Relaxed structures from a DFT study of the gas-phase protolysis Rh(EtCp)(CO)2 + HI → RhI(CO)2 + EtCpH; EtCpH: 1-ethylcyclopentadiene

They can include metastable forms and fragments. Learned potentials proposed many of the starting structures.

A free molecule (9 C, 9 H, 2 O and 1 Rh atoms, singlet), relaxed in ωB97X-D3(BJ):
21
pbc="F F F"
Rh 0.59 1.115 -0.699
C -2.317 -1.209 0.234
H -3.045 -1.999 -0.005
H -2.452 -0.386 -0.486
H -2.565 -0.821 1.234
C -0.891 -1.753 0.182
H -0.785 -2.582 0.905
H -0.689 -2.19 -0.809
C 0.179 -0.736 0.485
C 0.093 0.358 1.397
H -0.791 0.671 1.95
C 1.355 1.019 1.384
H 1.614 1.906 1.961
C 2.275 0.246 0.58
H 3.327 0.475 0.416
C 1.553 -0.824 0.025
H 1.94 -1.589 -0.648
C -0.414 0.826 -2.242
O -1.043 0.621 -3.177
C 0.927 2.883 -1.198
O 1.139 3.969 -1.489

The products' complex (9 C, 10 H, 1 I, 2 O and 1 Rh atoms, singlet), relaxed in ωB97X-D3(BJ):
23
pbc="F F F"
Rh 1.231 2.035 0.997
C -1.871 -2.649 0.092
H -1.098 -3.424 -0.039
H -2.851 -3.117 -0.082
H -1.839 -2.314 1.14
C -1.648 -1.481 -0.864
H -1.739 -1.822 -1.912
H -2.448 -0.73 -0.733
C -0.329 -0.787 -0.703
C 0.074 0.39 -1.559
H 0.232 0.065 -2.605
C 1.395 0.829 -0.976
H 2.087 1.506 -1.481
C 1.739 -0.058 0.022
H 2.727 -0.144 0.479
C 0.649 -1.034 0.198
H 0.65 -1.819 0.956
C -0.584 1.626 1.197
O -1.694 1.391 1.328
C 1.153 3.412 2.281
O 1.105 4.246 3.051
I 3.754 2.699 0.812
H -0.694 1.181 -1.598
